Relaxed surfaces of SrBa4As4 (Cmce)

Miller indices refer to the conventional cell with roughly a = 16.6 Å, b = 8.4 Å, c = 8.4 Å. A slab's termination, or an adsorbate's site, needn't be the most stable one. Unless it was free, the lattice is the bulk crystal's, which may come from another functional.

A (001) slab (16 As, 16 Ba and 4 Sr atoms), relaxed in r2SCAN:
36
Lattice="8.533 0 0 -4.2665 8.3602 0 0 0 31.5474" pbc="T T F"
Ba 5.492 2.589 8.073
Ba 1.226 5.771 8.073
As 3.445 0 8.7
As -0.154 3.143 9.223
As 4.112 5.217 9.223
Sr 0.155 0 9.336
As 5.311 0 10.384
Ba 2.744 2.472 10.776
Ba -1.522 5.889 10.776
Ba 7.134 2.398 12.225
Ba 2.868 5.962 12.225
As 0.981 0 12.729
Sr 4.323 0 13.594
As 4.322 3.257 13.601
As 0.056 5.103 13.601
As 7.703 0 14.554
Ba 1.503 2.453 15.052
Ba -2.764 5.907 15.052
Ba 5.769 2.453 16.495
Ba 1.503 5.907 16.495
As 3.436 0 16.993
As 0.056 3.257 17.946
As 4.322 5.103 17.946
Sr 0.057 0 17.954
As 5.247 0 18.818
Ba 2.868 2.398 19.323
Ba -1.399 5.962 19.323
Ba 7.011 2.472 20.771
Ba 2.744 5.889 20.771
As 1.044 0 21.163
Sr 4.421 0 22.211
As 4.112 3.143 22.325
As -0.154 5.217 22.325
As 7.711 0 22.847
Ba 1.226 2.589 23.474
Ba 5.492 5.771 23.474

A (100) slab (16 As, 16 Ba and 4 Sr atoms), relaxed in r2SCAN:
36
Lattice="8.533 0 0 0 8.6141 0 0 0 30.6102" pbc="T T F"
As 0 0 8.086
As 4.267 4.307 8.086
Ba 2.725 1.564 8.693
Ba 6.992 2.743 8.693
Ba 1.542 5.871 8.693
Ba 5.808 7.05 8.693
As 5.169 0.902 11.076
As 0.902 3.405 11.076
As 7.631 5.209 11.076
As 3.364 7.712 11.076
Sr 0 0 11.161
Sr 4.267 4.307 11.161
Ba 2.839 1.407 13.564
Ba 7.106 2.901 13.564
Ba 1.427 5.714 13.564
Ba 5.694 7.208 13.564
As 0 0 14.377
As 4.267 4.307 14.377
As 4.267 0 16.233
As 0 4.307 16.233
Ba 7.106 1.407 17.047
Ba 2.839 2.901 17.047
Ba 5.694 5.714 17.047
Ba 1.427 7.208 17.047
Sr 4.267 0 19.449
Sr 0 4.307 19.449
As 0.902 0.902 19.534
As 5.169 3.405 19.534
As 3.364 5.209 19.534
As 7.631 7.712 19.534
Ba 6.992 1.564 21.917
Ba 2.725 2.743 21.917
Ba 5.808 5.871 21.917
Ba 1.542 7.05 21.917
As 4.267 0 22.525
As 0 4.307 22.525

A (112) slab (48 As, 48 Ba and 12 Sr atoms), relaxed in r2SCAN with the first 38 atoms held:
108
Lattice="17.5477 0 0 -1.7419 18.6909 0 0 0 27.0416" pbc="T T F"
Sr 6.224 4.476 11.647
Sr 5.353 13.821 11.647
As 13.452 8.628 12.034
As 12.581 17.974 12.034
As 9.115 6.276 12.332
As 8.244 15.622 12.332
Ba 10.78 0.264 12.372
As 7.761 1.734 12.37
Ba 9.909 9.609 12.372
As 6.89 11.079 12.37
As 17.009 4.783 12.798
As 16.138 14.128 12.798
Ba 14.619 2.569 12.957
Ba 2.593 5.672 12.988
Ba 13.748 11.915 12.957
Ba 1.723 15.017 12.988
Sr 0.998 2.041 13.521
Ba 12.24 5.45 13.468
Sr 0.127 11.386 13.521
Ba 11.369 14.795 13.468
Ba 6.432 7.977 13.573
Ba 5.561 17.323 13.573
Ba 4.924 1.512 14.084
Ba 16.079 7.755 14.054
Ba 4.053 10.858 14.084
Ba 15.208 17.101 14.054
As 1.663 8.644 14.244
As 0.792 17.99 14.244
As 11.783 2.348 14.672
Ba 8.763 3.818 14.67
As 9.558 7.151 14.709
As 10.912 11.693 14.672
Ba 7.892 13.163 14.67
As 8.687 16.496 14.709
As 5.22 4.799 15.008
As 4.349 14.144 15.008
Sr 12.448 8.951 15.394
Sr 11.577 18.297 15.394
Sr -1.024 18.375 7.984
Ba 2.927 14.478 8.539
Ba 3.785 5.015 8.575
As 7.055 4.223 8.737
As 6.203 13.603 8.728
As -0.216 15.715 8.717
As 2.791 1.773 8.888
As 0.785 6.172 8.915
As 2.055 11.347 8.909
As 10.905 0.044 9.082
As 10.048 9.364 9.078
Ba 13.688 1.376 9.154
Ba 12.894 10.65 9.214
Ba 7.547 7.309 9.312
Ba 6.702 16.655 9.313
Ba 5.958 1.223 9.646
Ba 5.086 10.59 9.643
Ba 8.898 12.359 9.924
Ba -0.631 12.703 9.866
Ba 9.759 3.043 9.956
Ba 0.163 3.333 9.963
Sr 11.459 6.883 10.084
Sr 10.585 16.226 10.066
Ba 15.477 6.447 10.318
As 13.02 4.205 10.382
As 12.103 13.512 10.38
Ba 14.572 15.659 10.448
Ba 1.59 8.709 10.71
As 4.683 7.301 10.844
As 3.865 16.659 10.862
As 16.441 0.339 11.016
Ba 0.91 17.94 10.982
As 3.28 2.681 11.181
As 15.598 9.708 11.232
As 2.442 12.16 11.214
As 15.36 10.612 15.828
As 2.204 13.065 15.81
As 16.264 1.401 15.861
As 3.102 3.743 16.025
Ba 16.892 4.832 16.059
As 13.936 6.114 16.18
As 13.118 15.471 16.198
Ba 16.212 14.063 16.332
Ba 3.229 7.114 16.594
As 5.699 9.261 16.662
Ba 2.324 16.326 16.724
As 4.781 18.568 16.659
Sr 7.216 6.547 16.976
Sr 6.342 15.89 16.957
Ba 1.833 0.749 17.078
Ba 9.784 1.039 17.086
Ba 8.904 10.414 17.118
Ba 0.885 10.069 17.175
Ba 13.585 2.859 17.395
Ba 12.715 12.182 17.399
Ba 11.099 6.117 17.729
Ba 10.254 15.464 17.73
Ba 4.908 12.122 17.828
Ba 5.855 2.705 17.888
As 8.638 4.037 17.96
As 7.753 13.408 17.963
As 15.747 11.425 18.133
As -0.531 16.6 18.127
As 16.752 2.309 18.153
As 0.469 7.057 18.325
As 11.598 9.17 18.314
As 10.747 18.549 18.305
Ba 14.874 8.294 18.502
Ba 14.016 17.758 18.466
Sr 1.278 4.397 19.057
